Relaxed structures from a DFT study of an adlayer of CN on Si-terminated Mo5Si3(110)

They can include metastable forms and reference structures, such as a clean host or a free molecule. Learned potentials proposed many of the starting structures, and made any amorphous part.

A slab (CMo30NSi24), relaxed in rev-vdW-DF2 with the first 21 atoms held:
56
Lattice="10.0396 0 0 -0.743 10.012 0 0 0 25" pbc="T T F"
Si 9.141 0.834 6
Si 7.344 2.503 6
Si 5.547 4.172 6
Si 3.75 5.84 6
Si 1.953 7.509 6
Si 0.156 9.178 6
Mo 6.842 0.161 7.01
Mo 1.4 1.508 7.01
Mo 3.248 3.498 7.01
Mo 7.846 4.845 7.01
Mo -0.346 6.835 7.01
Mo 4.251 8.183 7.01
Si 4.121 0.834 7.129
Si 0.527 4.172 7.129
Si 6.973 7.509 7.129
Mo 8.93 2.409 8.058
Mo 5.758 2.597 8.058
Mo 5.335 5.746 8.058
Mo 2.164 5.935 8.058
Mo 1.741 9.083 8.058
Mo 8.61 9.272 8.058
Mo 5.004 0.01 9.41
Si 0.781 0.841 9.393
Si 7.469 0.838 9.378
Si 3.867 4.164 9.38
Si 7.221 4.164 9.38
Mo -0.36 4.991 9.41
Mo 7.852 6.687 9.426
Si 0.283 7.51 9.378
Si 3.618 7.509 9.38
Mo 6.088 8.325 9.426
Mo 3.231 1.656 9.454
Mo 1.412 3.345 9.454
Mo 5.725 2.592 10.736
Mo 5.332 5.743 10.717
Mo 2.162 5.901 10.736
Mo 8.6 9.261 10.708
Mo 8.971 2.4 10.755
Mo 1.729 9.124 10.755
Mo 6.832 0.145 11.721
Mo 7.836 4.843 11.73
Mo -0.361 6.824 11.721
Mo 4.25 8.173 11.73
Si 4.189 0.772 11.785
Si 0.46 4.235 11.785
Si 6.966 7.502 11.839
Mo 1.363 1.468 11.897
Mo 3.246 3.496 11.881
Si 7.337 2.496 12.741
Si 1.946 7.501 12.741
Si 9.081 0.779 12.788
Si 5.572 4.178 12.779
Si 3.755 5.866 12.779
Si 0.105 9.114 12.788
C 2.422 2.608 13.558
N 1.756 1.891 14.248

A slab (CMo30NSi24), relaxed in rev-vdW-DF2 with the first 21 atoms held:
56
Lattice="10.0396 0 0 -0.743 10.012 0 0 0 25" pbc="T T F"
Si 9.141 0.834 6
Si 7.344 2.503 6
Si 5.547 4.172 6
Si 3.75 5.84 6
Si 1.953 7.509 6
Si 0.156 9.178 6
Mo 6.842 0.161 7.01
Mo 1.4 1.508 7.01
Mo 3.248 3.498 7.01
Mo 7.846 4.845 7.01
Mo -0.346 6.835 7.01
Mo 4.251 8.183 7.01
Si 4.121 0.834 7.129
Si 0.527 4.172 7.129
Si 6.973 7.509 7.129
Mo 8.93 2.409 8.058
Mo 5.758 2.597 8.058
Mo 5.335 5.746 8.058
Mo 2.164 5.935 8.058
Mo 1.741 9.083 8.058
Mo 8.61 9.272 8.058
Mo 4.994 0.024 9.421
Si 0.769 0.836 9.38
Si 7.457 0.847 9.379
Mo 3.233 1.659 9.425
Mo 1.406 3.356 9.416
Si 3.872 4.177 9.38
Si 7.225 4.179 9.384
Mo -0.365 5.001 9.435
Si 0.272 7.504 9.384
Si 3.612 7.52 9.379
Mo 6.076 8.341 9.402
Mo 7.84 6.703 9.498
Mo 8.929 2.423 10.749
Mo 5.759 2.609 10.728
Mo 5.371 5.778 10.719
Mo 2.151 5.934 10.749
Mo 1.729 9.082 10.728
Mo 8.58 9.234 10.72
Mo 6.819 0.183 11.729
Mo 1.411 1.514 11.723
Mo 3.242 3.488 11.722
Mo 4.228 8.204 11.73
Si 4.119 0.837 11.83
Si 0.584 4.12 11.801
Mo 7.898 4.81 11.813
Mo -0.307 6.787 11.814
Si 6.799 7.67 11.904
Si 9.143 0.806 12.744
Si 5.531 4.17 12.743
Si 3.78 5.84 12.743
Si 0.157 9.194 12.745
Si 7.338 2.474 12.805
Si 1.982 7.517 12.806
C 7.825 6.717 13.123
N 8.633 5.969 13.688

A slab (C3Mo30N3Si24), relaxed in rev-vdW-DF2 with the first 21 atoms held:
60
Lattice="10.0396 0 0 -0.743 10.012 0 0 0 25" pbc="T T F"
Si 9.141 0.834 6
Si 7.344 2.503 6
Si 5.547 4.172 6
Si 3.75 5.84 6
Si 1.953 7.509 6
Si 0.156 9.178 6
Mo 6.842 0.161 7.01
Mo 1.4 1.508 7.01
Mo 3.248 3.498 7.01
Mo 7.846 4.845 7.01
Mo -0.346 6.835 7.01
Mo 4.251 8.183 7.01
Si 4.121 0.834 7.129
Si 0.527 4.172 7.129
Si 6.973 7.509 7.129
Mo 8.93 2.409 8.058
Mo 5.758 2.597 8.058
Mo 5.335 5.746 8.058
Mo 2.164 5.935 8.058
Mo 1.741 9.083 8.058
Mo 8.61 9.272 8.058
Si 0.772 0.832 9.397
Si 7.463 0.829 9.383
Mo 3.218 1.655 9.424
Mo 1.412 3.331 9.423
Si 3.869 4.166 9.383
Si 7.218 4.169 9.397
Mo 9.663 4.992 9.424
Mo 7.858 6.668 9.423
Si 0.274 7.504 9.383
Si 3.624 7.506 9.397
Mo 6.069 8.329 9.424
Mo 4.263 10.006 9.423
Mo 5.744 2.582 10.724
Mo 2.15 5.92 10.724
Mo 8.596 9.257 10.724
Mo 8.919 2.397 10.776
Mo 5.325 5.735 10.776
Mo 1.73 9.072 10.776
Si 4.116 0.829 11.709
Si 0.522 4.166 11.709
Si 6.968 7.504 11.709
Mo 6.808 0.124 11.867
Mo 1.357 1.461 11.887
Mo 3.214 3.461 11.867
Mo 7.803 4.799 11.887
Mo -0.38 6.798 11.867
Mo 4.208 8.136 11.887
Si 9.101 0.774 12.798
Si 7.287 2.458 12.798
Si 5.506 4.111 12.798
Si 3.693 5.795 12.798
Si 1.912 7.449 12.798
Si 0.099 9.133 12.798
C 2.405 2.592 13.568
C 8.851 5.93 13.568
C 5.256 9.267 13.568
N 1.748 1.884 14.271
N 8.193 5.221 14.271
N 4.599 8.559 14.271

A slab (C3Mo30N3Si24), relaxed in rev-vdW-DF2 with the first 21 atoms held:
60
Lattice="10.0396 0 0 -0.743 10.012 0 0 0 25" pbc="T T F"
Si 9.141 0.834 6
Si 7.344 2.503 6
Si 5.547 4.172 6
Si 3.75 5.84 6
Si 1.953 7.509 6
Si 0.156 9.178 6
Mo 6.842 0.161 7.01
Mo 1.4 1.508 7.01
Mo 3.248 3.498 7.01
Mo 7.846 4.845 7.01
Mo -0.346 6.835 7.01
Mo 4.251 8.183 7.01
Si 4.121 0.834 7.129
Si 0.527 4.172 7.129
Si 6.973 7.509 7.129
Mo 8.93 2.409 8.058
Mo 5.758 2.597 8.058
Mo 5.335 5.746 8.058
Mo 2.164 5.935 8.058
Mo 1.741 9.083 8.058
Mo 8.61 9.272 8.058
Si 0.768 0.84 9.396
Si 7.466 0.832 9.393
Mo 3.223 1.661 9.423
Mo 1.421 3.341 9.424
Si 3.878 4.163 9.385
Si 7.226 4.165 9.396
Mo -0.368 5.001 9.424
Mo 7.864 6.675 9.423
Si 0.271 7.512 9.385
Si 3.626 7.509 9.385
Mo 6.073 8.334 9.422
Mo 4.267 10.01 9.422
Mo 5.762 2.571 10.746
Mo 2.166 5.937 10.734
Mo 8.583 9.274 10.747
Mo 8.938 2.418 10.766
Mo 5.343 5.726 10.756
Mo 1.721 9.09 10.756
Si 4.115 0.825 11.705
Si 0.537 4.182 11.711
Si 6.964 7.502 11.706
Mo 6.841 0.159 11.863
Mo 1.385 1.482 11.875
Mo 3.231 3.486 11.876
Mo 7.821 4.827 11.875
Mo -0.356 6.817 11.876
Mo 4.244 8.174 11.883
Si 9.131 0.831 12.813
Si 7.341 2.492 12.813
Si 5.527 4.122 12.797
Si 3.744 5.83 12.785
Si 1.943 7.502 12.785
Si 0.108 9.154 12.797
C 2.425 2.602 13.571
C 8.861 5.948 13.571
C 5.065 9.06 13.57
N 1.772 1.884 14.27
N 8.194 5.244 14.27
N 5.726 9.773 14.265

A slab (C5Mo30N5Si24), relaxed in rev-vdW-DF2 with the first 21 atoms held:
64
Lattice="10.0396 0 0 -0.743 10.012 0 0 0 25" pbc="T T F"
Si 9.141 0.834 6
Si 7.344 2.503 6
Si 5.547 4.172 6
Si 3.75 5.84 6
Si 1.953 7.509 6
Si 0.156 9.178 6
Mo 6.842 0.161 7.01
Mo 1.4 1.508 7.01
Mo 3.248 3.498 7.01
Mo 7.846 4.845 7.01
Mo -0.346 6.835 7.01
Mo 4.251 8.183 7.01
Si 4.121 0.834 7.129
Si 0.527 4.172 7.129
Si 6.973 7.509 7.129
Mo 8.93 2.409 8.058
Mo 5.758 2.597 8.058
Mo 5.335 5.746 8.058
Mo 2.164 5.935 8.058
Mo 1.741 9.083 8.058
Mo 8.61 9.272 8.058
Mo 5.005 -0.001 9.4
Si 0.77 0.83 9.39
Si 7.469 0.852 9.382
Mo 3.22 1.652 9.423
Mo 1.409 3.334 9.424
Si 7.223 4.142 9.405
Si 3.868 4.166 9.382
Mo 9.668 4.992 9.4
Mo 7.858 6.666 9.418
Si 0.296 7.512 9.382
Si 3.596 7.51 9.405
Mo 6.066 8.33 9.418
Mo 5.329 5.74 10.736
Mo 8.591 9.253 10.707
Mo 8.94 2.397 10.84
Mo 5.739 2.58 10.795
Mo 2.147 5.916 10.794
Mo 1.726 9.094 10.839
Si 4.126 0.822 11.694
Si 0.514 4.177 11.695
Si 6.965 7.504 11.712
Mo 6.827 0.103 11.809
Mo -0.405 6.817 11.807
Mo 1.361 1.466 11.852
Mo 3.217 3.464 11.859
Mo 7.788 4.813 11.872
Mo 4.221 8.124 11.873
Si 9.095 0.711 12.804
Si 5.509 4.192 12.778
Si 3.771 5.805 12.777
Si 0.035 9.124 12.804
Si 7.298 2.449 12.891
Si 1.898 7.459 12.89
C 2.392 2.58 13.544
C 8.893 5.92 13.523
C 5.239 9.311 13.524
N 1.711 1.849 14.204
N 8.239 5.175 14.194
N 4.542 8.606 14.194
C 7.087 2.361 14.716
C 1.83 7.224 14.714
N 6.904 2.247 15.864
N 1.737 7.016 15.859

A slab (C5Mo30N5Si24), relaxed in rev-vdW-DF2 with the first 21 atoms held:
64
Lattice="10.0396 0 0 -0.743 10.012 0 0 0 25" pbc="T T F"
Si 9.141 0.834 6
Si 7.344 2.503 6
Si 5.547 4.172 6
Si 3.75 5.84 6
Si 1.953 7.509 6
Si 0.156 9.178 6
Mo 6.842 0.161 7.01
Mo 1.4 1.508 7.01
Mo 3.248 3.498 7.01
Mo 7.846 4.845 7.01
Mo -0.346 6.835 7.01
Mo 4.251 8.183 7.01
Si 4.121 0.834 7.129
Si 0.527 4.172 7.129
Si 6.973 7.509 7.129
Mo 8.93 2.409 8.058
Mo 5.758 2.597 8.058
Mo 5.335 5.746 8.058
Mo 2.164 5.935 8.058
Mo 1.741 9.083 8.058
Mo 8.61 9.272 8.058
Si 7.475 0.848 9.382
Si 0.752 0.857 9.391
Mo 3.221 1.659 9.419
Mo 1.413 3.341 9.412
Si 3.899 4.168 9.385
Si 7.194 4.164 9.406
Mo 9.661 4.986 9.414
Mo 7.853 6.665 9.422
Si 0.294 7.481 9.378
Si 3.611 7.496 9.404
Mo 6.074 8.332 9.409
Mo 4.262 10.005 9.41
Mo 8.607 9.249 10.709
Mo 8.941 2.4 10.846
Mo 5.747 2.576 10.781
Mo 5.331 5.748 10.813
Mo 2.143 5.916 10.798
Mo 1.717 9.087 10.75
Si 4.122 0.824 11.699
Si 0.52 4.171 11.696
Si 6.963 7.512 11.706
Mo 6.834 0.103 11.811
Mo 3.23 3.452 11.82
Mo 1.371 1.461 11.863
Mo 7.788 4.807 11.872
Mo -0.387 6.81 11.851
Mo 4.188 8.155 11.871
Si 9.107 0.706 12.789
Si 5.499 4.133 12.779
Si 1.899 7.544 12.775
Si 0.099 9.139 12.806
Si 7.301 2.439 12.897
Si 3.686 5.8 12.898
C 2.393 2.629 13.534
C 8.853 5.915 13.541
C 5.274 9.278 13.525
N 1.704 1.93 14.217
N 8.171 5.18 14.196
N 4.597 8.557 14.2
C 7.203 2.335 14.731
C 3.446 5.735 14.721
N 7.11 2.193 15.886
N 3.238 5.637 15.866

A slab (C5Mo30N5Si24), relaxed in rev-vdW-DF2 with the first 21 atoms held:
64
Lattice="10.0396 0 0 -0.743 10.012 0 0 0 25" pbc="T T F"
Si 9.141 0.834 6
Si 7.344 2.503 6
Si 5.547 4.172 6
Si 3.75 5.84 6
Si 1.953 7.509 6
Si 0.156 9.178 6
Mo 6.842 0.161 7.01
Mo 1.4 1.508 7.01
Mo 3.248 3.498 7.01
Mo 7.846 4.845 7.01
Mo -0.346 6.835 7.01
Mo 4.251 8.183 7.01
Si 4.121 0.834 7.129
Si 0.527 4.172 7.129
Si 6.973 7.509 7.129
Mo 8.93 2.409 8.058
Mo 5.758 2.597 8.058
Mo 5.335 5.746 8.058
Mo 2.164 5.935 8.058
Mo 1.741 9.083 8.058
Mo 8.61 9.272 8.058
Mo 5.01 0.004 9.422
Si 0.766 0.817 9.403
Si 7.469 0.835 9.39
Mo 3.227 1.66 9.399
Mo 1.422 3.34 9.418
Si 3.905 4.165 9.382
Si 7.204 4.162 9.403
Mo -0.369 5.003 9.418
Mo 7.862 6.678 9.4
Si 0.27 7.54 9.382
Si 3.627 7.51 9.38
Mo 6.079 8.334 9.422
Mo 8.944 2.424 10.737
Mo 2.164 5.934 10.705
Mo 5.764 2.561 10.821
Mo 5.343 5.742 10.817
Mo 1.737 9.091 10.817
Mo 8.573 9.275 10.822
Si 4.104 0.834 11.69
Si 0.537 4.182 11.714
Si 6.974 7.492 11.691
Mo 6.84 0.159 11.84
Mo 3.211 3.508 11.818
Mo -0.334 6.799 11.817
Mo 1.372 1.5 11.855
Mo 7.84 4.817 11.855
Mo 4.242 8.173 11.861
Si 9.134 0.906 12.805
Si 7.417 2.502 12.804
Si 3.675 5.818 12.778
Si 1.936 7.432 12.778
Si 5.518 4.129 12.89
Si 0.115 9.146 12.89
C 2.467 2.594 13.523
C 8.851 5.988 13.523
C 5.068 9.064 13.544
N 1.812 1.847 14.191
N 8.156 5.279 14.191
N 5.748 9.798 14.2
C 5.433 4.034 14.725
C 0.032 9.053 14.725
N 5.299 3.944 15.881
N -0.044 8.912 15.881

A slab (C6Mo30N6Si24), relaxed in rev-vdW-DF2 with the first 21 atoms held:
66
Lattice="10.0396 0 0 -0.743 10.012 0 0 0 25" pbc="T T F"
Si 9.141 0.834 6
Si 7.344 2.503 6
Si 5.547 4.172 6
Si 3.75 5.84 6
Si 1.953 7.509 6
Si 0.156 9.178 6
Mo 6.842 0.161 7.01
Mo 1.4 1.508 7.01
Mo 3.248 3.498 7.01
Mo 7.846 4.845 7.01
Mo -0.346 6.835 7.01
Mo 4.251 8.183 7.01
Si 4.121 0.834 7.129
Si 0.527 4.172 7.129
Si 6.973 7.509 7.129
Mo 8.93 2.409 8.058
Mo 5.758 2.597 8.058
Mo 5.335 5.746 8.058
Mo 2.164 5.935 8.058
Mo 1.741 9.083 8.058
Mo 8.61 9.272 8.058
Si 0.746 0.837 9.401
Si 7.493 0.829 9.381
Mo 3.222 1.656 9.409
Mo 1.41 3.334 9.41
Si 3.899 4.166 9.381
Si 7.191 4.175 9.401
Mo 9.667 4.994 9.409
Mo 7.855 6.671 9.41
Si 0.305 7.503 9.381
Si 3.597 7.512 9.401
Mo 6.073 8.331 9.409
Mo 4.261 10.009 9.41
Mo 8.924 2.414 10.814
Mo 5.75 2.576 10.779
Mo 5.33 5.751 10.814
Mo 2.155 5.913 10.779
Mo 1.735 9.088 10.814
Mo 8.601 9.25 10.779
Si 4.116 0.834 11.697
Si 0.521 4.171 11.697
Si 6.967 7.509 11.697
Mo 6.824 0.119 11.812
Mo 3.23 3.456 11.812
Mo -0.364 6.794 11.812
Mo 1.345 1.472 11.863
Mo 7.79 4.809 11.863
Mo 4.196 8.147 11.863
Si 9.095 0.797 12.767
Si 5.501 4.134 12.767
Si 1.907 7.471 12.767
Si 7.289 2.454 12.906
Si 3.695 5.792 12.906
Si 0.101 9.129 12.906
C 2.41 2.607 13.52
C 8.856 5.944 13.52
C 5.262 9.281 13.521
N 1.723 1.884 14.183
N 8.168 5.222 14.184
N 4.575 8.559 14.184
C 7.138 2.374 14.735
C 3.542 5.71 14.734
C -0.051 9.05 14.735
N 6.998 2.258 15.888
N 3.401 5.592 15.887
N -0.191 8.935 15.888

A slab (C6Mo30N6Si24), relaxed in rev-vdW-DF2 with the first 21 atoms held:
66
Lattice="10.0396 0 0 -0.743 10.012 0 0 0 25" pbc="T T F"
Si 9.141 0.834 6
Si 7.344 2.503 6
Si 5.547 4.172 6
Si 3.75 5.84 6
Si 1.953 7.509 6
Si 0.156 9.178 6
Mo 6.842 0.161 7.01
Mo 1.4 1.508 7.01
Mo 3.248 3.498 7.01
Mo 7.846 4.845 7.01
Mo -0.346 6.835 7.01
Mo 4.251 8.183 7.01
Si 4.121 0.834 7.129
Si 0.527 4.172 7.129
Si 6.973 7.509 7.129
Mo 8.93 2.409 8.058
Mo 5.758 2.597 8.058
Mo 5.335 5.746 8.058
Mo 2.164 5.935 8.058
Mo 1.741 9.083 8.058
Mo 8.61 9.272 8.058
Si 0.775 0.839 9.387
Si 7.472 0.848 9.374
Mo 3.225 1.659 9.417
Mo 1.411 3.338 9.417
Si 3.879 4.186 9.386
Si 7.208 4.167 9.4
Mo -0.371 4.992 9.406
Mo 7.86 6.671 9.419
Si 0.315 7.496 9.385
Si 3.586 7.483 9.409
Mo 6.064 8.325 9.407
Mo 4.256 9.997 9.397
Mo 8.589 9.265 10.687
Mo 8.944 2.405 10.845
Mo 5.764 2.57 10.756
Mo 5.339 5.749 10.81
Mo 1.724 9.1 10.834
Mo 2.132 5.901 10.865
Si 4.13 0.83 11.69
Si 0.517 4.173 11.696
Si 6.968 7.516 11.708
Mo 6.836 0.112 11.796
Mo 3.25 3.446 11.828
Mo -0.414 6.832 11.816
Mo 4.221 8.16 11.824
Mo 1.368 1.467 11.857
Mo 7.79 4.803 11.874
Si 5.511 4.097 12.749
Si 9.098 0.716 12.793
Si 0.008 9.126 12.78
Si 7.308 2.437 12.9
Si 3.765 5.809 12.88
Si 1.905 7.528 12.878
C 2.406 2.611 13.529
C 8.884 5.919 13.522
C 5.244 9.296 13.496
N 4.536 8.57 14.136
N 1.706 1.897 14.188
N 8.226 5.162 14.177
C 7.175 2.337 14.729
C 4.016 5.681 14.698
C 1.732 7.697 14.701
N 4.256 5.484 15.823
N 1.492 7.858 15.832
N 7.053 2.203 15.883

A slab (C6Mo30N6Si24), relaxed in rev-vdW-DF2 with the first 21 atoms held:
66
Lattice="10.0396 0 0 -0.743 10.012 0 0 0 25" pbc="T T F"
Si 9.141 0.834 6
Si 7.344 2.503 6
Si 5.547 4.172 6
Si 3.75 5.84 6
Si 1.953 7.509 6
Si 0.156 9.178 6
Mo 6.842 0.161 7.01
Mo 1.4 1.508 7.01
Mo 3.248 3.498 7.01
Mo 7.846 4.845 7.01
Mo -0.346 6.835 7.01
Mo 4.251 8.183 7.01
Si 4.121 0.834 7.129
Si 0.527 4.172 7.129
Si 6.973 7.509 7.129
Mo 8.93 2.409 8.058
Mo 5.758 2.597 8.058
Mo 5.335 5.746 8.058
Mo 2.164 5.935 8.058
Mo 1.741 9.083 8.058
Mo 8.61 9.272 8.058
Mo 5.002 -0.001 9.409
Si 0.764 0.818 9.404
Si 7.484 0.831 9.379
Mo 3.219 1.649 9.422
Mo 1.407 3.326 9.42
Si 3.868 4.16 9.377
Si 7.217 4.153 9.398
Mo -0.366 5 9.395
Mo 7.861 6.672 9.406
Si 0.308 7.536 9.383
Si 3.589 7.521 9.402
Mo 6.064 8.329 9.418
Mo 5.335 5.735 10.722
Mo 8.918 2.417 10.796
Mo 5.737 2.575 10.796
Mo 2.156 5.909 10.775
Mo 8.591 9.255 10.767
Mo 1.759 9.104 10.91
Si 4.122 0.831 11.704
Si 0.515 4.173 11.692
Si 6.969 7.499 11.702
Mo 6.826 0.116 11.817
Mo -0.384 6.791 11.762
Mo 1.329 1.474 11.878
Mo 3.214 3.471 11.854
Mo 7.789 4.817 11.86
Mo 4.237 8.113 11.873
Si 9.084 0.816 12.759
Si 5.511 4.194 12.772
Si 3.79 5.801 12.764
Si 7.283 2.466 12.898
Si 1.895 7.388 12.872
Si 0.043 9.099 12.881
C 2.411 2.569 13.538
C 8.903 5.941 13.502
C 5.23 9.312 13.523
N 1.731 1.817 14.18
N 8.246 5.207 14.181
N 4.522 8.604 14.18
C 7.033 2.399 14.718
C 1.925 6.974 14.665
C -0.327 9.08 14.683
N 1.958 6.562 15.757
N 9.347 9.056 15.791
N 6.809 2.303 15.86

A slab (C6Mo30N6Si24), relaxed in rev-vdW-DF2 with the first 21 atoms held:
66
Lattice="10.0396 0 0 -0.743 10.012 0 0 0 25" pbc="T T F"
Si 9.141 0.834 6
Si 7.344 2.503 6
Si 5.547 4.172 6
Si 3.75 5.84 6
Si 1.953 7.509 6
Si 0.156 9.178 6
Mo 6.842 0.161 7.01
Mo 1.4 1.508 7.01
Mo 3.248 3.498 7.01
Mo 7.846 4.845 7.01
Mo -0.346 6.835 7.01
Mo 4.251 8.183 7.01
Si 4.121 0.834 7.129
Si 0.527 4.172 7.129
Si 6.973 7.509 7.129
Mo 8.93 2.409 8.058
Mo 5.758 2.597 8.058
Mo 5.335 5.746 8.058
Mo 2.164 5.935 8.058
Mo 1.741 9.083 8.058
Mo 8.61 9.272 8.058
Mo 5.009 0.002 9.414
Si 0.737 0.844 9.402
Si 7.496 0.828 9.402
Mo 3.225 1.661 9.413
Mo 1.417 3.34 9.41
Si 3.905 4.162 9.381
Si 7.199 4.17 9.402
Mo -0.365 4.999 9.411
Mo 7.861 6.676 9.405
Si 0.298 7.511 9.379
Si 3.599 7.512 9.378
Mo 6.078 8.336 9.403
Mo 8.937 2.426 10.815
Mo 5.768 2.563 10.796
Mo 5.344 5.745 10.798
Mo 2.167 5.925 10.778
Mo 1.721 9.101 10.793
Mo 8.584 9.264 10.805
Si 4.119 0.826 11.704
Si 0.532 4.183 11.7
Si 6.968 7.5 11.682
Mo 6.85 0.143 11.847
Mo 3.247 3.482 11.82
Mo -0.334 6.811 11.813
Mo 4.22 8.179 11.82
Mo 1.375 1.489 11.854
Mo 7.806 4.836 11.859
Si 9.131 0.834 12.781
Si 5.517 4.146 12.762
Si 1.942 7.505 12.762
Si 7.332 2.492 12.921
Si 3.739 5.834 12.894
Si 0.115 9.142 12.907
C 2.423 2.627 13.524
C 8.862 5.984 13.519
C 5.084 8.993 13.522
N 1.738 1.903 14.186
N 8.15 5.287 14.181
N 5.811 9.676 14.183
C 3.711 5.825 14.731
C 0.016 9.066 14.739
C 7.214 2.499 14.753
N 7.108 2.516 15.915
N 3.679 5.819 15.899
N -0.066 8.947 15.897

A slab (C7Mo30N7Si24), relaxed in rev-vdW-DF2 with the first 21 atoms held:
68
Lattice="10.0396 0 0 -0.743 10.012 0 0 0 25" pbc="T T F"
Si 9.141 0.834 6
Si 7.344 2.503 6
Si 5.547 4.172 6
Si 3.75 5.84 6
Si 1.953 7.509 6
Si 0.156 9.178 6
Mo 6.842 0.161 7.01
Mo 1.4 1.508 7.01
Mo 3.248 3.498 7.01
Mo 7.846 4.845 7.01
Mo -0.346 6.835 7.01
Mo 4.251 8.183 7.01
Si 4.121 0.834 7.129
Si 0.527 4.172 7.129
Si 6.973 7.509 7.129
Mo 8.93 2.409 8.058
Mo 5.758 2.597 8.058
Mo 5.335 5.746 8.058
Mo 2.164 5.935 8.058
Mo 1.741 9.083 8.058
Mo 8.61 9.272 8.058
Si 0.763 0.832 9.4
Si 7.494 0.863 9.373
Mo 3.218 1.657 9.416
Mo 1.408 3.338 9.414
Si 3.873 4.186 9.382
Si 7.219 4.16 9.4
Mo -0.37 4.989 9.414
Mo 7.86 6.669 9.417
Si 0.293 7.51 9.382
Si 3.596 7.477 9.401
Mo 6.068 8.329 9.393
Mo 4.263 10.005 9.393
Mo 5.757 2.574 10.745
Mo 8.586 9.269 10.745
Mo 5.33 5.756 10.797
Mo 1.752 9.079 10.797
Mo 8.953 2.434 10.912
Mo 2.129 5.897 10.866
Mo 6.811 0.127 11.748
Si 4.127 0.829 11.692
Si 0.525 4.17 11.706
Si 6.966 7.515 11.692
Mo 3.25 3.445 11.826
Mo -0.399 6.834 11.826
Mo 4.229 8.159 11.812
Mo 1.374 1.438 11.88
Mo 7.777 4.814 11.88
Si 5.501 4.119 12.734
Si 0.107 9.129 12.734
Si 9.072 0.723 12.88
Si 7.238 2.426 12.88
Si 3.765 5.814 12.879
Si 1.925 7.521 12.88
C 2.39 2.625 13.522
C 8.884 5.916 13.522
C 5.283 9.296 13.474
N 4.597 8.559 14.124
N 1.671 1.909 14.164
N 8.223 5.147 14.164
C 9.088 0.318 14.673
C 6.832 2.412 14.672
C 4.013 5.676 14.694
C 1.769 7.748 14.696
N 6.431 2.397 15.77
N 4.247 5.476 15.821
N 1.55 7.958 15.824
N 8.359 9.932 15.771

A slab (C7Mo30N7Si24), relaxed in rev-vdW-DF2 with the first 21 atoms held:
68
Lattice="10.0396 0 0 -0.743 10.012 0 0 0 25" pbc="T T F"
Si 9.141 0.834 6
Si 7.344 2.503 6
Si 5.547 4.172 6
Si 3.75 5.84 6
Si 1.953 7.509 6
Si 0.156 9.178 6
Mo 6.842 0.161 7.01
Mo 1.4 1.508 7.01
Mo 3.248 3.498 7.01
Mo 7.846 4.845 7.01
Mo -0.346 6.835 7.01
Mo 4.251 8.183 7.01
Si 4.121 0.834 7.129
Si 0.527 4.172 7.129
Si 6.973 7.509 7.129
Mo 8.93 2.409 8.058
Mo 5.758 2.597 8.058
Mo 5.335 5.746 8.058
Mo 2.164 5.935 8.058
Mo 1.741 9.083 8.058
Mo 8.61 9.272 8.058
Mo 5.014 0.003 9.408
Si 0.731 0.822 9.404
Si 7.513 0.845 9.384
Mo 3.211 1.648 9.409
Mo 1.4 3.323 9.405
Si 3.893 4.16 9.371
Si 7.215 4.156 9.399
Mo -0.368 4.993 9.414
Mo 7.852 6.665 9.413
Si 0.281 7.519 9.381
Si 3.608 7.517 9.393
Mo 6.082 8.337 9.401
Mo 2.173 5.898 10.746
Mo 5.738 2.581 10.758
Mo 5.324 5.765 10.789
Mo 1.751 9.089 10.797
Mo 8.588 9.24 10.83
Mo 8.937 2.432 10.897
Si 4.113 0.837 11.702
Si 0.526 4.183 11.696
Si 6.967 7.504 11.692
Mo 6.795 0.124 11.766
Mo 1.373 1.486 11.826
Mo 3.238 3.463 11.806
Mo -0.348 6.799 11.831
Mo 7.782 4.814 11.873
Mo 4.197 8.14 11.867
Si 5.497 4.159 12.739
Si 1.919 7.436 12.729
Si 9.085 0.769 12.877
Si 7.205 2.429 12.873
Si 3.702 5.789 12.91
Si 0.208 9.145 12.867
C 2.37 2.638 13.5
C 8.869 5.93 13.524
C 5.297 9.278 13.5
N 1.631 1.931 14.127
N 8.177 5.188 14.165
N 4.633 8.531 14.161
C 6.661 2.485 14.633
C 0.787 9.024 14.616
C 8.995 0.574 14.698
C 3.508 5.71 14.733
N 6.146 2.545 15.681
N 1.286 8.842 15.658
N 8.876 0.361 15.839
N 3.325 5.594 15.88

A slab (C7Mo30N7Si24), relaxed in rev-vdW-DF2 with the first 21 atoms held:
68
Lattice="10.0396 0 0 -0.743 10.012 0 0 0 25" pbc="T T F"
Si 9.141 0.834 6
Si 7.344 2.503 6
Si 5.547 4.172 6
Si 3.75 5.84 6
Si 1.953 7.509 6
Si 0.156 9.178 6
Mo 6.842 0.161 7.01
Mo 1.4 1.508 7.01
Mo 3.248 3.498 7.01
Mo 7.846 4.845 7.01
Mo -0.346 6.835 7.01
Mo 4.251 8.183 7.01
Si 4.121 0.834 7.129
Si 0.527 4.172 7.129
Si 6.973 7.509 7.129
Mo 8.93 2.409 8.058
Mo 5.758 2.597 8.058
Mo 5.335 5.746 8.058
Mo 2.164 5.935 8.058
Mo 1.741 9.083 8.058
Mo 8.61 9.272 8.058
Mo 5.019 0.005 9.396
Si 0.755 0.836 9.382
Si 7.49 0.871 9.402
Mo 3.227 1.665 9.42
Mo 1.418 3.346 9.412
Si 3.878 4.178 9.4
Si 7.221 4.16 9.4
Mo -0.357 5.002 9.412
Mo 7.874 6.681 9.414
Si 0.294 7.514 9.381
Si 3.603 7.474 9.373
Mo 6.082 8.343 9.391
Mo 5.753 2.571 10.785
Mo 5.354 5.759 10.762
Mo 1.751 9.08 10.76
Mo 8.59 9.291 10.78
Mo 8.952 2.46 10.889
Mo 2.154 5.895 10.888
Si 4.127 0.816 11.7
Si 0.535 4.177 11.7
Si 6.979 7.512 11.685
Mo 6.862 0.152 11.808
Mo 1.445 1.485 11.828
Mo -0.359 6.878 11.836
Mo 4.259 8.203 11.754
Mo 3.294 3.514 11.877
Mo 7.821 4.854 11.871
Si 5.557 4.183 12.735
Si 0.16 9.187 12.744
Si 9.165 0.833 12.89
Si 7.27 2.474 12.88
Si 3.851 5.906 12.874
Si 1.979 7.57 12.873
C 2.195 2.415 13.523
C 8.928 5.94 13.524
C 5.089 9.01 13.476
N 5.821 9.7 14.126
N 2.843 3.198 14.16
N 8.273 5.16 14.158
C 6.735 2.565 14.64
C 4.327 5.903 14.65
C 9.292 0.805 14.721
C 1.915 7.796 14.697
N 6.243 2.664 15.696
N 4.778 5.917 15.728
N 1.809 8.021 15.838
N 9.488 0.773 15.872
